Relaxed structures: Al0.25Ga0.75N/AlN on Al0.625Ga0.375N(10−10)

Each layer is strained to the substrate's lattice, and an alloy is one quasirandom cell.

Bulk Al0.25Ga0.75N, strained in its (10-10) plane (4 Al, 12 Ga and 16 N atoms), relaxed in r2SCAN+rVV10:
32
Lattice="10.098 0 0 0 6.264 0 0 -3.132 5.5195" pbc="T T T"
N 0.668 1.531 0.93
Ga 3.773 1.559 0.921
N 5.704 1.599 0.933
Ga 8.825 1.567 0.922
N 0.658 4.734 0.927
Ga 3.785 4.702 0.918
N 5.725 4.666 0.891
Ga 8.814 4.695 0.912
Al 1.257 -0.002 1.843
Ga 1.248 3.135 1.843
Al 6.294 3.135 1.84
N 8.171 3.132 1.845
N 3.143 -0.004 1.889
Ga 6.288 0 1.85
N 8.212 -0.001 1.853
N 3.172 3.134 1.851
N 0.663 0.002 3.63
N 5.736 3.099 3.648
Al 3.772 0.001 3.673
N 5.649 0.036 3.689
Ga 8.827 0.006 3.678
N 0.635 3.13 3.673
Ga 3.796 3.129 3.676
Ga 8.8 3.124 3.675
Ga 1.258 -1.564 4.601
Ga 6.286 -1.557 4.601
N 8.218 -1.561 4.611
N 3.198 -1.536 4.587
N 3.193 1.534 4.59
Ga 1.26 1.564 4.603
Al 6.281 1.562 4.6
N 8.16 1.56 4.609

Bulk AlN, strained in its (10-10) plane (AlN), relaxed in r2SCAN+rVV10:
{"group": "Cmc2_1", "cell": {"a": 3.132, "b": 5.335, "c": 5.049}, "sites": [["Al", "4a", 0, 0.3329, 0.2521], ["N", "4a", 0, 0.3317, 0.8729]]}

A superlattice of the two layers (40 Al, 24 Ga and 64 N atoms), relaxed in r2SCAN:
128
Lattice="10.098 0 0 0 6.264 0 0 0 21.7082" pbc="T T T"
N 0.684 1.527 0.902
Ga 3.781 1.557 0.917
N 5.727 1.603 0.903
Ga 8.832 1.567 0.907
N 0.684 4.737 0.904
Ga 3.781 4.709 0.92
N 5.729 4.665 0.913
Ga 8.832 4.698 0.909
Al 1.264 0.001 1.839
N 8.223 0.001 1.849
Ga 1.255 3.132 1.832
Al 6.302 3.13 1.842
N 8.184 3.132 1.84
N 3.153 0.001 1.899
Ga 6.294 0.007 1.851
N 3.184 3.132 1.85
N 0.672 0.003 3.626
N 5.748 3.096 3.65
Al 3.783 0.003 3.678
N 5.66 0.039 3.69
Ga 8.837 0.007 3.677
N 0.647 3.129 3.665
Ga 3.807 3.128 3.676
Ga 8.811 3.125 3.673
N 3.204 1.535 4.595
Ga 1.27 1.564 4.6
Al 6.293 1.562 4.602
N 8.172 1.561 4.612
Ga 1.269 4.7 4.596
N 3.21 4.728 4.59
Ga 6.296 4.706 4.599
N 8.228 4.703 4.611
N 5.737 1.533 6.411
N 0.668 1.601 6.445
Ga 3.795 1.57 6.442
Ga 8.824 1.564 6.438
N 0.679 4.663 6.447
Ga 3.782 4.692 6.445
Ga 8.835 4.699 6.445
N 5.715 4.731 6.451
Ga 1.257 0.002 7.364
N 3.183 0.002 7.379
Al 6.306 0.002 7.357
N 8.184 0 7.375
Al 1.267 3.13 7.36
N 3.153 3.128 7.413
Ga 6.298 3.131 7.369
N 8.223 3.132 7.381
N 0.673 3.133 9.142
Al 3.779 3.133 9.198
Ga 8.833 3.138 9.211
N 5.662 3.166 9.208
N 5.749 6.23 9.161
N 0.648 6.261 9.197
Ga 3.804 6.26 9.207
Ga 8.807 6.257 9.211
Ga 1.268 1.573 10.122
N 3.219 1.6 10.135
Ga 6.294 1.57 10.12
Ga 1.269 4.69 10.124
N 3.213 4.661 10.136
Al 6.291 4.695 10.114
N 8.236 1.571 10.166
N 8.177 4.691 10.165
Al 3.771 1.569 11.932
Al 8.82 1.567 11.945
Al 3.78 4.693 11.926
N 5.687 4.7 11.917
Al 8.807 4.696 11.935
N 0.626 1.568 11.967
N 5.669 1.564 11.969
N 0.615 4.694 11.962
Al 1.245 3.134 12.825
N 3.155 3.134 12.807
Al 6.293 3.137 12.813
N 8.201 3.132 12.814
Al 1.244 6.261 12.819
N 3.155 6.26 12.797
Al 6.294 6.259 12.813
N 8.203 6.263 12.811
N 0.631 3.132 14.611
Al 3.766 3.133 14.595
N 5.68 3.135 14.603
Al 8.814 3.132 14.6
N 0.632 6.263 14.608
Al 3.765 6.262 14.591
N 5.679 6.261 14.602
Al 8.815 6.263 14.598
Al 1.242 1.566 15.484
N 3.156 1.565 15.47
Al 6.289 1.565 15.479
N 8.204 1.565 15.474
Al 1.242 4.698 15.486
N 3.155 4.698 15.472
Al 6.29 4.698 15.484
N 8.204 4.698 15.475
N 0.631 1.566 17.273
Al 3.766 1.566 17.26
N 5.68 1.566 17.271
Al 8.814 1.566 17.261
N 0.631 4.697 17.274
Al 3.766 4.698 17.261
N 5.679 4.699 17.273
Al 8.815 4.698 17.262
Al 1.242 0 18.149
N 3.156 0 18.136
N 8.202 0 18.135
N 3.155 3.132 18.138
N 8.204 3.132 18.136
Al 6.289 0 18.153
Al 1.241 3.132 18.153
Al 6.289 3.132 18.15
N 0.628 0 19.936
Al 3.77 0 19.921
N 5.678 0 19.947
Al 8.817 0 19.919
N 0.63 3.132 19.947
Al 3.769 3.132 19.925
N 5.677 3.133 19.94
Al 8.818 3.133 19.92
Al 1.245 1.562 20.815
N 3.146 1.564 20.779
Al 6.293 1.57 20.817
N 8.195 1.566 20.772
Al 1.245 4.703 20.816
N 3.147 4.701 20.781
Al 6.293 4.696 20.822
N 8.196 4.699 20.774
